Relaxed structures: P41212 SiO2(001) on Fm-3m MgSe(100)

5 cells of SiO2(001) on 8 of MgSe(100), with [2-10] along [001]; the film is strained by −1.6% and −1.6% in the plane and +0.0% along its normal. The learned potential PET-MAD placed the film on the substrate, for up to three pairs of terminations. DFT then relaxed up to 6 Å on each side of the interface, with the rest of the substrate held and the rest of the film rigid, and the same atoms of each slab alone.

The interface (56 Mg, 110 O, 56 Se and 55 Si atoms), relaxed in r2SCAN+rVV10:
277
Lattice="7.7089 7.7089 0 -7.7089 7.7089 0 0 0 50.4" pbc="T T F"
Se -1.921 1.92 6.538
Se -5.775 5.774 6.538
Se -1.921 5.774 6.538
Se 1.934 5.774 6.538
Se -5.775 9.629 6.538
Se -1.921 9.629 6.538
Se 1.933 9.629 6.538
Se -1.921 13.483 6.538
Mg -3.849 3.851 6.751
Mg 0.005 3.851 6.751
Mg -7.704 7.705 6.751
Mg -3.849 7.705 6.751
Mg 0.005 7.705 6.751
Mg 3.86 7.705 6.751
Mg -3.849 11.559 6.751
Mg 0.005 11.559 6.751
Mg -1.926 1.928 9.275
Mg 1.928 1.928 9.275
Mg -5.781 5.783 9.275
Mg -1.926 5.783 9.275
Mg 1.928 5.783 9.275
Mg 5.783 5.783 9.275
Mg -1.926 9.637 9.275
Mg 1.928 9.637 9.275
Se -0.002 3.852 9.381
Se 3.853 3.852 9.381
Se -3.856 7.706 9.381
Se -0.002 7.706 9.381
Se 3.853 7.706 9.381
Se 7.707 7.706 9.381
Se -0.002 11.561 9.381
Se 3.853 11.561 9.381
Mg 0 0 12.069
Se -1.927 1.927 12.069
Se 1.927 1.927 12.069
Mg -3.854 3.854 12.069
Mg 0 3.854 12.069
Mg 3.854 3.854 12.069
Se -5.782 5.782 12.069
Se -1.927 5.782 12.069
Se 1.927 5.782 12.069
Se 5.782 5.782 12.069
Mg -3.854 7.709 12.069
Mg 0 7.709 12.069
Mg 3.854 7.709 12.069
Se -1.927 9.636 12.069
Se 1.927 9.636 12.069
Mg 0 11.563 12.069
Se 0 0 14.795
Mg -1.927 1.927 14.795
Mg 1.927 1.927 14.795
Se -3.854 3.854 14.795
Se 0 3.854 14.795
Se 3.854 3.854 14.795
Mg -5.782 5.782 14.795
Mg -1.927 5.782 14.795
Mg 1.927 5.782 14.795
Mg 5.782 5.782 14.795
Se -3.854 7.709 14.795
Se 0 7.709 14.795
Se 3.854 7.709 14.795
Mg -1.927 9.636 14.795
Mg 1.927 9.636 14.795
Se 0 11.563 14.795
Mg 0 0 17.52
Se -1.927 1.927 17.52
Se 1.927 1.927 17.52
Mg -3.854 3.854 17.52
Mg 0 3.854 17.52
Mg 3.854 3.854 17.52
Se -5.782 5.782 17.52
Se -1.927 5.782 17.52
Se 1.927 5.782 17.52
Se 5.782 5.782 17.52
Mg -3.854 7.709 17.52
Mg 0 7.709 17.52
Mg 3.854 7.709 17.52
Se -1.927 9.636 17.52
Se 1.927 9.636 17.52
Mg 0 11.563 17.52
Mg 1.922 1.925 20.106
Mg 1.817 5.762 20.127
Mg -1.917 13.494 20.121
Se 0.066 3.791 20.194
Mg -1.874 5.733 20.211
Se 0.036 7.72 20.243
Se -3.856 7.801 20.247
Mg -1.909 1.965 20.261
Mg -5.714 5.849 20.327
Se 3.825 7.567 20.272
Mg -1.912 9.645 20.328
Mg 1.909 9.647 20.298
Se 3.834 11.553 20.283
Se -0.037 11.657 20.307
Se 0.011 15.404 20.273
Se 3.753 3.949 20.54
Se -1.695 5.73 22.749
Se 5.697 9.257 22.806
Mg 3.66 7.881 22.919
Se 1.851 9.632 22.946
Se -1.961 9.732 22.923
Se -5.691 6.058 22.988
Mg 0.008 15.396 23.035
Mg 0.139 11.571 23.093
Mg 3.567 11.675 23.129
Mg -0.136 7.799 23.176
Mg -3.636 11.666 23.194
Mg -3.496 7.5 23.282
Se 2.086 5.984 23.649
Se 1.214 2.326 24.003
Mg -1.23 3.609 24.018
Se -1.848 13.441 23.983
O -3.143 3.753 24.771
O -2.853 7.724 25.032
O 0.515 11.675 24.979
O -0.152 7.236 25.454
Si 1.306 6.486 25.744
Si -0.726 12.265 25.716
Si 0.22 1.879 25.972
O -1.293 2.577 25.979
Si -2.939 2.955 26.128
Si -1.75 7.441 26.088
O 0.148 0.282 26.195
O 3.838 9.351 26.312
O -1.713 11.124 26.312
O 1.181 5.036 26.434
O 2.318 7.328 26.673
O -2.041 6.053 26.878
O -0.476 13.29 26.95
O 1.067 2.523 27.187
O -1.648 8.609 27.204
O -3.255 3.839 27.443
Si 2.877 8.658 27.427
Si -0.241 14.776 27.487
Si -1.837 10.155 27.596
Si 1.105 4.048 27.718
Si -3.119 5.39 27.878
O 1.55 9.433 27.919
O -4.545 6.131 28.013
O 6.12 7.711 28.087
O -3.288 10.522 28.203
O -0.315 4.37 28.381
O -6.855 7.091 28.659
O 2.288 4.195 28.79
O 3.764 8.425 28.77
O -0.745 10.401 28.765
Si -5.385 6.782 29.247
Si 0.731 9.942 29.225
Si 5.289 8.334 29.317
Si -3.975 11.419 29.347
O -2.489 5.456 29.369
Si -0.916 5.226 29.6
O 4.516 5.07 29.743
O -4.736 8.178 29.736
O 1.44 11.279 29.746
O -1.774 2.059 29.755
O -0.144 6.617 29.763
O 0.711 8.892 30.469
O -5.456 5.838 30.561
O 5.341 7.389 30.623
O -4.033 10.507 30.68
O -0.723 4.329 30.907
Si -1.075 2.767 31.043
Si 5.092 5.85 31.043
Si 0.467 7.392 31.043
Si -4.158 8.934 31.043
Si 2.009 12.017 31.043
O 0.312 2.067 31.468
O 1.854 6.693 31.468
O -2.771 8.234 31.468
O 3.396 11.318 31.468
O -1.229 12.86 31.468
O -2.045 2.703 32.33
O 4.122 5.787 32.33
O -0.504 7.328 32.33
O -5.129 8.87 32.33
O 1.038 11.954 32.33
Si 1.051 1.437 32.755
Si 2.592 6.062 32.755
Si -2.033 7.604 32.755
Si 4.134 10.688 32.755
Si -0.491 12.229 32.755
O 1.893 4.675 33.178
O -2.732 6.217 33.178
O -7.358 7.758 33.178
O 3.435 9.3 33.178
O -1.191 10.842 33.178
O 0.985 2.408 34.042
O -3.64 3.95 34.042
O 2.527 7.033 34.042
O -2.098 8.575 34.042
O -0.556 13.2 34.042
Si 1.266 3.936 34.468
Si -3.36 5.478 34.468
Si 2.807 8.562 34.468
Si -1.818 10.104 34.468
Si -0.276 14.729 34.468
O -0.12 4.639 34.892
O -4.746 6.18 34.892
O 6.047 7.722 34.892
O 1.421 9.264 34.892
O -3.204 10.806 34.892
O 2.236 3.999 35.755
O -2.389 5.541 35.755
O -7.014 7.083 35.755
O 3.778 8.625 35.755
O -0.847 10.167 35.755
Si -0.86 5.265 36.181
Si -5.485 6.806 36.181
Si 5.307 8.348 36.181
Si 0.682 9.89 36.181
Si -3.944 11.432 36.181
O -1.705 2.028 36.607
O 4.463 5.111 36.607
O -0.163 6.653 36.607
O -4.788 8.195 36.607
O 1.379 11.278 36.607
O -0.794 4.295 37.469
O -5.419 5.837 37.469
O 5.373 7.378 37.469
O 0.748 8.92 37.469
O -3.877 10.462 37.469
Si -1.075 2.767 37.895
Si 5.092 5.85 37.895
Si 0.467 7.392 37.895
Si -4.158 8.934 37.895
Si 2.009 12.017 37.895
O 0.312 2.067 38.32
O 1.854 6.693 38.32
O -2.771 8.234 38.32
O 3.396 11.318 38.32
O -1.229 12.86 38.32
O -2.04 2.714 39.189
O 4.128 5.798 39.189
O -0.498 7.34 39.189
O -5.123 8.881 39.189
O 1.044 11.965 39.189
Si 1.051 1.436 39.606
Si 2.592 6.061 39.606
Si -2.033 7.603 39.606
Si 4.134 10.687 39.606
Si -0.491 12.229 39.606
O 1.903 4.674 40.045
O -2.723 6.216 40.045
O -7.348 7.758 40.045
O 3.444 9.299 40.045
O -1.181 10.841 40.045
O 0.97 2.414 40.887
O -3.655 3.955 40.887
O 2.512 7.039 40.887
O -2.113 8.581 40.887
O -0.571 13.206 40.887
Si 1.265 3.94 41.33
Si -3.36 5.482 41.33
Si 2.807 8.565 41.33
Si -1.818 10.107 41.33
Si -0.276 14.732 41.33
O -0.093 4.7 41.759
O -4.719 6.242 41.759
O 6.074 7.784 41.759
O 1.449 9.325 41.759
O -3.177 10.867 41.759
O 2.251 3.889 42.612
O -2.374 5.431 42.612
O 3.793 8.515 42.612
O -0.832 10.056 42.612
O 0.71 14.682 42.612
Si -1.193 4.383 42.9
Si -5.818 5.925 42.9
Si 4.974 7.466 42.9
Si 0.349 9.008 42.9
Si -4.277 10.55 42.9
O -1.157 3.211 43.85
O 5.01 6.295 43.85
O 0.384 7.837 43.85
O -4.241 9.379 43.85
O 1.926 12.462 43.85

The strained slab of P41212 SiO2(001) alone (110 O and 55 Si atoms), relaxed in r2SCAN+rVV10:
165
Lattice="7.7089 7.7089 0 -7.7089 7.7089 0 0 0 33.6" pbc="T T F"
O 0.767 1.9 7.192
O 2.344 6.742 7.419
Si 1.123 1.233 8.501
O 4.414 5.277 8.559
Si 2.806 5.887 8.581
O -4.946 8.392 8.667
O 1.559 11.581 8.829
O -2.944 6.38 8.936
O -1.56 10.771 8.923
O -7.349 7.525 8.969
O 2.037 4.5 9.057
O 3.281 9.307 9.13
Si 2.84 10.836 9.129
Si -2.165 12.249 9.318
Si -3.817 7.671 9.424
O 1.025 2.161 9.914
O -3.64 3.92 9.857
O -1.002 13.122 9.973
O 2.851 6.753 10.059
Si 1.281 3.717 10.201
Si -3.234 5.409 10.209
O -2.758 8.622 10.206
Si -0.387 14.618 10.208
Si -1.922 9.979 10.289
Si 2.831 8.307 10.352
O -0.068 4.499 10.694
O -4.51 6.515 10.664
O 6.069 7.788 10.715
O -2.984 11.239 10.702
O 1.413 8.979 10.819
O -2.288 5.495 11.479
O -0.84 9.974 11.458
O 0.663 14.51 11.478
O 2.199 3.783 11.587
O 3.775 8.619 11.647
Si 3.711 3.798 12.017
Si -0.751 5.207 11.951
Si -5.544 6.839 11.974
Si 5.317 8.362 12.003
Si 0.691 9.805 11.985
O -1.724 2.061 12.415
O -0.123 6.636 12.387
O 1.354 11.232 12.407
O 4.304 5.21 12.46
O -4.946 8.25 12.45
O -5.323 5.79 13.167
O -3.731 10.411 13.17
O -0.775 4.304 13.292
O 5.447 7.371 13.284
O 0.682 8.948 13.352
Si -1.074 2.767 13.691
Si 5.093 5.85 13.691
Si 0.468 7.392 13.691
Si -4.157 8.934 13.691
Si 2.01 12.017 13.691
O 0.313 2.067 14.116
O 1.855 6.693 14.116
O -2.77 8.234 14.116
O 3.397 11.318 14.116
O -1.228 12.86 14.116
O -2.044 2.703 14.978
O 4.123 5.787 14.978
O -0.503 7.328 14.978
O -5.128 8.87 14.978
O 1.039 11.954 14.978
Si 1.052 1.437 15.403
Si 2.593 6.062 15.403
Si -2.032 7.604 15.403
Si 4.135 10.688 15.403
Si -0.49 12.23 15.403
O 1.894 4.675 15.826
O -2.731 6.217 15.826
O -7.357 7.758 15.826
O 3.436 9.3 15.826
O -1.19 10.842 15.826
O 0.986 2.408 16.69
O -3.639 3.95 16.69
O 2.528 7.033 16.69
O -2.097 8.575 16.69
O -0.555 13.2 16.69
Si 1.267 3.937 17.116
Si -3.359 5.478 17.116
Si 2.809 8.562 17.116
Si -1.817 10.104 17.116
Si -0.275 14.729 17.116
O -0.119 4.639 17.54
O -4.745 6.181 17.54
O 6.048 7.722 17.54
O 1.422 9.264 17.54
O -3.203 10.806 17.54
O 2.237 4 18.403
O -2.388 5.541 18.403
O -7.013 7.083 18.403
O 3.779 8.625 18.403
O -0.846 10.167 18.403
Si -0.859 5.265 18.829
Si -5.484 6.807 18.829
Si 5.308 8.348 18.829
Si 0.683 9.89 18.829
Si -3.942 11.432 18.829
O -1.704 2.028 19.255
O 4.463 5.111 19.255
O -0.162 6.653 19.255
O -4.787 8.195 19.255
O 1.38 11.278 19.255
O -0.793 4.295 20.117
O -5.418 5.837 20.117
O 5.374 7.378 20.117
O 0.749 8.92 20.117
O -3.876 10.462 20.117
Si -1.074 2.767 20.543
Si 5.093 5.85 20.543
Si 0.468 7.392 20.543
Si -4.157 8.934 20.543
Si 2.01 12.017 20.543
O 0.313 2.067 20.968
O 1.855 6.693 20.968
O -2.77 8.234 20.968
O 3.397 11.318 20.968
O -1.228 12.86 20.968
O -2.039 2.714 21.837
O 4.128 5.798 21.837
O -0.497 7.34 21.837
O -5.122 8.881 21.837
O 1.045 11.965 21.837
Si 1.052 1.436 22.255
Si 2.593 6.061 22.255
Si -2.032 7.603 22.255
Si 4.135 10.687 22.255
Si -0.49 12.229 22.255
O 1.904 4.674 22.693
O -2.722 6.216 22.693
O -7.347 7.758 22.693
O 3.445 9.3 22.693
O -1.18 10.841 22.693
O 0.971 2.414 23.535
O -3.654 3.955 23.535
O 2.513 7.039 23.535
O -2.112 8.581 23.535
O -0.571 13.206 23.535
Si 1.266 3.94 23.978
Si -3.359 5.482 23.978
Si 2.808 8.566 23.978
Si -1.817 10.107 23.978
Si -0.275 14.733 23.978
O -0.092 4.7 24.407
O -4.718 6.242 24.407
O 6.075 7.784 24.407
O 1.449 9.325 24.407
O -3.176 10.867 24.407
O 2.252 3.89 25.261
O -2.373 5.431 25.261
O 3.794 8.515 25.261
O -0.831 10.057 25.261
O 0.711 14.682 25.261
Si -1.192 4.383 25.548
Si -5.817 5.925 25.548
Si 4.975 7.466 25.548
Si 0.35 9.008 25.548
Si -4.276 10.55 25.548
O -1.156 3.212 26.498
O 5.011 6.295 26.498
O 0.385 7.837 26.498
O -4.24 9.379 26.498
O 1.927 12.462 26.498

The interface (56 Mg, 110 O, 56 Se and 55 Si atoms), relaxed in r2SCAN+rVV10:
277
Lattice="7.7089 7.7089 0 -7.7089 7.7089 0 0 0 50.4" pbc="T T F"
Se -1.921 1.92 6.9
Se -5.775 5.774 6.9
Se -1.921 5.774 6.9
Se 1.934 5.774 6.9
Se -5.775 9.629 6.9
Se -1.921 9.629 6.9
Se 1.933 9.629 6.9
Se -1.921 13.483 6.9
Mg -3.849 3.851 7.113
Mg 0.005 3.851 7.113
Mg -7.704 7.705 7.113
Mg -3.849 7.705 7.113
Mg 0.005 7.705 7.113
Mg 3.86 7.705 7.113
Mg -3.849 11.559 7.113
Mg 0.005 11.559 7.113
Mg -1.926 1.928 9.637
Mg 1.928 1.928 9.637
Mg -5.781 5.783 9.637
Mg -1.926 5.783 9.637
Mg 1.928 5.783 9.637
Mg 5.783 5.783 9.637
Mg -1.926 9.637 9.637
Mg 1.928 9.637 9.637
Se -0.002 3.852 9.743
Se 3.853 3.852 9.743
Se -3.856 7.706 9.743
Se -0.002 7.706 9.743
Se 3.853 7.706 9.743
Se 7.707 7.706 9.743
Se -0.002 11.561 9.743
Se 3.853 11.561 9.743
Mg 0 0 12.431
Se -1.927 1.927 12.431
Se 1.927 1.927 12.431
Mg -3.854 3.854 12.431
Mg 0 3.854 12.431
Mg 3.854 3.854 12.431
Se -5.782 5.782 12.431
Se -1.927 5.782 12.431
Se 1.927 5.782 12.431
Se 5.782 5.782 12.431
Mg -3.854 7.709 12.431
Mg 0 7.709 12.431
Mg 3.854 7.709 12.431
Se -1.927 9.636 12.431
Se 1.927 9.636 12.431
Mg 0 11.563 12.431
Se 0 0 15.157
Mg -1.927 1.927 15.157
Mg 1.927 1.927 15.157
Se -3.854 3.854 15.157
Se 0 3.854 15.157
Se 3.854 3.854 15.157
Mg -5.782 5.782 15.157
Mg -1.927 5.782 15.157
Mg 1.927 5.782 15.157
Mg 5.782 5.782 15.157
Se -3.854 7.709 15.157
Se 0 7.709 15.157
Se 3.854 7.709 15.157
Mg -1.927 9.636 15.157
Mg 1.927 9.636 15.157
Se 0 11.563 15.157
Mg 0 0 17.882
Se -1.927 1.927 17.882
Se 1.927 1.927 17.882
Mg -3.854 3.854 17.882
Mg 0 3.854 17.882
Mg 3.854 3.854 17.882
Se -5.782 5.782 17.882
Se -1.927 5.782 17.882
Se 1.927 5.782 17.882
Se 5.782 5.782 17.882
Mg -3.854 7.709 17.882
Mg 0 7.709 17.882
Mg 3.854 7.709 17.882
Se -1.927 9.636 17.882
Se 1.927 9.636 17.882
Mg 0 11.563 17.882
Se 0.027 0.097 20.517
Mg 1.983 5.767 20.481
Se 3.801 7.731 20.515
Mg 5.781 9.549 20.544
Mg -5.734 9.62 20.526
Se -3.744 3.83 20.648
Mg -1.925 5.819 20.578
Mg -5.846 5.861 20.629
Mg 5.788 5.938 20.609
Se -3.888 7.666 20.562
Mg -2.01 9.579 20.646
Mg 1.926 9.557 20.644
Se -0.051 11.532 20.615
Se 3.837 3.894 20.668
Se 0.028 7.587 20.729
Se 0.058 3.825 21.006
Mg 0.451 11.491 23.137
Se -5.797 5.802 23.248
Se 5.701 6.54 23.187
Se -2.224 9.408 23.223
Mg -4.02 4.047 23.252
Se 1.941 9.468 23.365
Mg -0.142 7.948 23.65
Mg -2.669 11.858 23.574
Mg 0.006 3.754 23.691
Se -1.94 5.822 23.718
Mg -3.986 7.653 23.753
Se -2.29 2.337 23.907
Mg 3.622 7.67 24.077
Se 1.443 1.538 24.214
Se 2.567 5.127 24.153
O -0.805 11.747 24.492
Mg 7.398 7.433 24.765
O 0.204 6.996 25.34
O -4.182 7.54 25.687
Si -1.156 6.43 25.909
Si -1.108 11.451 26.013
Si -5.603 8.034 26.103
O 3.958 8.256 26.135
Si 5.301 9.309 26.052
O -2.666 12.016 26.141
Si 3.462 4.696 26.188
O 6.593 8.456 26.221
O -6.721 6.773 26.259
O -0.987 9.887 26.39
O -1.438 4.971 26.595
O 2.666 3.428 26.727
O -0.041 12.18 26.987
O -2.773 2.781 27.102
O -1.703 7.434 27.066
O 3.245 5.945 27.179
Si 3.45 7.5 27.531
O -5.833 8.812 27.509
Si 0.422 13.616 27.54
Si -1.391 8.916 27.61
Si -2.452 4.268 27.658
Si 1.945 2.652 27.929
O -3.84 5.037 27.963
O 2.075 8.157 28.017
O 0.494 3.291 28.19
O -2.767 9.508 28.215
O -0.914 14.232 28.158
O 4.511 7.613 28.739
O 1.526 13.517 28.694
O -0.267 8.929 28.791
O -1.736 4.218 29.103
Si -4.679 5.603 29.233
O 2.795 2.835 29.29
Si 5.966 7.218 29.326
Si 1.259 8.73 29.293
Si -0.18 4.034 29.457
Si -3.344 10.247 29.513
O -4.101 7.03 29.747
O 0.515 5.45 29.766
O 6.657 8.608 29.763
O 1.943 10.105 29.798
O -2.564 11.632 29.766
O 3.001 12.335 30.53
O 5.919 6.229 30.614
O 1.348 7.736 30.571
O -0.072 3.135 30.78
O -3.174 9.31 30.802
Si -0.416 1.588 31.058
Si 1.126 6.214 31.058
Si -3.499 7.755 31.058
Si 2.668 10.839 31.058
Si -1.957 12.381 31.058
O 2.513 5.514 31.483
O -2.112 7.056 31.483
O -6.737 8.598 31.483
O 4.055 10.14 31.483
O -0.57 11.681 31.483
O -1.386 1.525 32.345
O 0.155 6.15 32.345
O -4.47 7.692 32.345
O 1.697 10.775 32.345
O -2.928 12.317 32.345
Si 3.251 4.884 32.77
Si -1.374 6.426 32.77
Si -5.999 7.968 32.77
Si 4.793 9.51 32.77
Si 0.168 11.052 32.77
O 2.552 3.497 33.194
O -2.073 5.038 33.194
O 4.094 8.122 33.194
O -0.532 9.664 33.194
O 1.01 14.289 33.194
O 3.186 5.855 34.058
O -1.439 7.397 34.058
O -6.064 8.938 34.058
O 4.728 10.48 34.058
O 0.103 12.022 34.058
Si 1.925 2.758 34.483
Si -2.701 4.3 34.483
Si 3.467 7.384 34.483
Si -1.159 8.925 34.483
Si 0.383 13.551 34.483
O 0.539 3.461 34.908
O -4.087 5.002 34.908
O 2.08 8.086 34.908
O -2.545 9.628 34.908
O -1.003 14.253 34.908
O -1.73 4.363 35.77
O 4.437 7.447 35.77
O -0.188 8.989 35.77
O -4.814 10.53 35.77
O 1.354 13.614 35.77
Si -0.201 4.087 36.197
Si -4.826 5.628 36.197
Si 5.966 7.17 36.197
Si 1.341 8.712 36.197
Si -3.284 10.254 36.197
O 0.496 5.475 36.623
O -4.129 7.017 36.623
O 6.663 8.559 36.623
O 2.038 10.1 36.623
O -2.587 11.642 36.623
O -0.135 3.117 37.484
O 6.032 6.2 37.484
O 1.407 7.742 37.484
O -3.218 9.284 37.484
O 2.949 12.367 37.484
Si -0.416 1.588 37.91
Si 1.126 6.214 37.91
Si -3.499 7.755 37.91
Si 2.668 10.839 37.91
Si -1.957 12.381 37.91
O 2.513 5.514 38.336
O -2.112 7.056 38.336
O -6.737 8.598 38.336
O 4.055 10.14 38.336
O -0.57 11.681 38.336
O -1.383 1.517 39.203
O 0.159 6.143 39.203
O -4.466 7.684 39.203
O 1.701 10.768 39.203
O -2.925 12.31 39.203
Si 3.247 4.87 39.616
Si -1.378 6.412 39.616
Si -6.003 7.953 39.616
Si 4.789 9.495 39.616
Si 0.164 11.037 39.616
O 2.553 3.471 40.023
O -2.073 5.013 40.023
O 4.094 8.097 40.023
O -0.531 9.639 40.023
O 1.011 14.264 40.023
O 3.19 5.827 40.916
O -1.435 7.369 40.916
O -6.06 8.911 40.916
O 4.732 10.453 40.916
O 0.107 11.995 40.916
Si 1.926 2.735 41.325
Si -2.699 4.276 41.325
Si 3.468 7.36 41.325
Si -1.158 8.902 41.325
Si 0.384 13.527 41.325
O 0.524 3.425 41.732
O -4.101 4.967 41.732
O 2.066 8.051 41.732
O -2.56 9.592 41.732
O -1.018 14.218 41.732
O -1.68 4.409 42.575
O 4.487 7.493 42.575
O -0.139 9.035 42.575
O -4.764 10.576 42.575
O 1.403 13.66 42.575
Si -0.09 4.526 42.729
Si -4.715 6.068 42.729
Si 6.077 7.609 42.729
Si 1.452 9.151 42.729
Si -3.173 10.693 42.729
O -0.864 0.956 43.492
O 0.678 5.581 43.492
O -3.947 7.123 43.492
O 2.22 10.207 43.492
O -2.406 11.748 43.492

The strained slab of P41212 SiO2(001) alone (110 O and 55 Si atoms), relaxed in r2SCAN+rVV10:
165
Lattice="7.7089 7.7089 0 -7.7089 7.7089 0 0 0 33.6" pbc="T T F"
O -0.283 11.786 7.282
O -6.316 8.962 7.572
Si -0.733 11.421 8.68
O 0.724 6.171 8.828
Si -6.859 8.345 8.845
O -2.382 11.971 9.001
O -0.815 1.177 9.123
O -0.816 9.838 9.169
O 0.75 14.458 9.177
O -1.794 5.083 9.338
Si -0.705 6.271 9.309
O 2.772 3.366 9.436
Si 3.879 4.471 9.444
O 4.283 8.103 9.378
Si 5.436 9.18 9.456
O 4.87 10.543 9.989
O 0.004 12.059 10.034
O 3.385 5.803 10.125
O -1.426 7.471 10.073
O -6.195 8.878 10.298
Si 0.315 13.572 10.429
Si -2.607 4.365 10.533
Si -1.21 9.037 10.472
Si 1.902 2.662 10.64
Si 3.495 7.343 10.601
O -4.013 5.014 10.915
O 2.093 8.014 10.949
O 0.56 3.514 10.956
O -2.628 9.575 11.049
O -1.077 14.218 11.024
O -0.165 9.06 11.719
O 1.369 13.608 11.679
O -1.727 4.312 11.881
O 4.409 7.454 11.927
O -4.876 10.499 11.971
Si -4.84 5.638 12.176
Si 1.325 8.713 12.206
Si -0.176 4.075 12.27
Si 5.96 7.154 12.313
Si -3.324 10.234 12.334
O 0.485 5.484 12.665
O -4.14 7.021 12.663
O 6.63 8.583 12.664
O 2.07 10.065 12.662
O -2.628 11.662 12.667
O 1.354 7.738 13.5
O 2.915 12.355 13.466
O -0.099 3.109 13.553
O 6.036 6.214 13.612
O -3.202 9.299 13.632
Si -0.419 1.581 13.957
Si 1.122 6.207 13.957
Si -3.503 7.749 13.957
Si 2.664 10.832 13.957
Si -1.961 12.374 13.957
O 2.51 5.508 14.382
O -2.116 7.049 14.382
O -6.741 8.591 14.382
O 4.051 10.133 14.382
O -0.574 11.675 14.382
O -1.39 1.518 15.244
O 0.152 6.143 15.244
O -4.474 7.685 15.244
O 1.693 10.769 15.244
O -2.932 12.31 15.244
Si 3.248 4.877 15.669
Si -1.378 6.419 15.669
Si -6.003 7.961 15.669
Si 4.789 9.503 15.669
Si 0.164 11.045 15.669
O 2.548 3.49 16.092
O -2.077 5.032 16.092
O 4.09 8.115 16.092
O -0.535 9.657 16.092
O 1.006 14.282 16.092
O 3.182 5.848 16.956
O -1.443 7.39 16.956
O -6.068 8.932 16.956
O 4.724 10.473 16.956
O 0.099 12.015 16.956
Si 1.921 2.751 17.382
Si -2.704 4.293 17.382
Si 3.463 7.377 17.382
Si -1.163 8.918 17.382
Si 0.379 13.544 17.382
O 0.535 3.454 17.806
O -4.09 4.995 17.806
O 2.077 8.079 17.806
O -2.549 9.621 17.806
O -1.007 14.246 17.806
O -1.734 4.356 18.669
O 4.433 7.44 18.669
O -0.192 8.982 18.669
O -4.817 10.523 18.669
O 1.35 13.607 18.669
Si -0.205 4.08 19.095
Si -4.83 5.622 19.095
Si 5.962 7.163 19.095
Si 1.337 8.705 19.095
Si -3.288 10.247 19.095
O 0.492 5.468 19.521
O -4.133 7.01 19.521
O 6.66 8.552 19.521
O 2.034 10.093 19.521
O -2.591 11.635 19.521
O -0.138 3.11 20.382
O 6.029 6.193 20.382
O 1.403 7.735 20.382
O -3.222 9.277 20.382
O 2.945 12.36 20.382
Si -0.419 1.581 20.809
Si 1.122 6.207 20.809
Si -3.503 7.749 20.809
Si 2.664 10.832 20.809
Si -1.961 12.374 20.809
O 2.51 5.508 21.234
O -2.116 7.049 21.234
O -6.741 8.591 21.234
O 4.051 10.133 21.234
O -0.574 11.675 21.234
O -1.387 1.51 22.101
O 0.155 6.136 22.101
O -4.47 7.677 22.101
O 1.697 10.761 22.101
O -2.929 12.303 22.101
Si 3.244 4.863 22.514
Si -1.382 6.405 22.514
Si -6.007 7.947 22.514
Si 4.785 9.488 22.514
Si 0.16 11.03 22.514
O 2.549 3.465 22.922
O -2.076 5.006 22.922
O 4.091 8.09 22.922
O -0.535 9.632 22.922
O 1.007 14.257 22.922
O 3.187 5.821 23.814
O -1.439 7.362 23.814
O -6.064 8.904 23.814
O 4.728 10.446 23.814
O 0.103 11.988 23.814
Si 1.922 2.728 24.224
Si -2.703 4.269 24.224
Si 3.464 7.353 24.224
Si -1.161 8.895 24.224
Si 0.38 13.52 24.224
O 0.52 3.418 24.631
O -4.105 4.96 24.631
O 2.062 8.044 24.631
O -2.563 9.586 24.631
O -1.022 14.211 24.631
O -1.684 4.402 25.473
O 4.483 7.486 25.473
O -0.142 9.028 25.473
O -4.768 10.569 25.473
O 1.399 13.653 25.473
Si -0.094 4.519 25.628
Si -4.719 6.061 25.628
Si 6.074 7.603 25.628
Si 1.448 9.144 25.628
Si -3.177 10.686 25.628
O -0.868 0.949 26.39
O 0.674 5.574 26.39
O -3.951 7.116 26.39
O 2.216 10.2 26.39
O -2.409 11.742 26.39
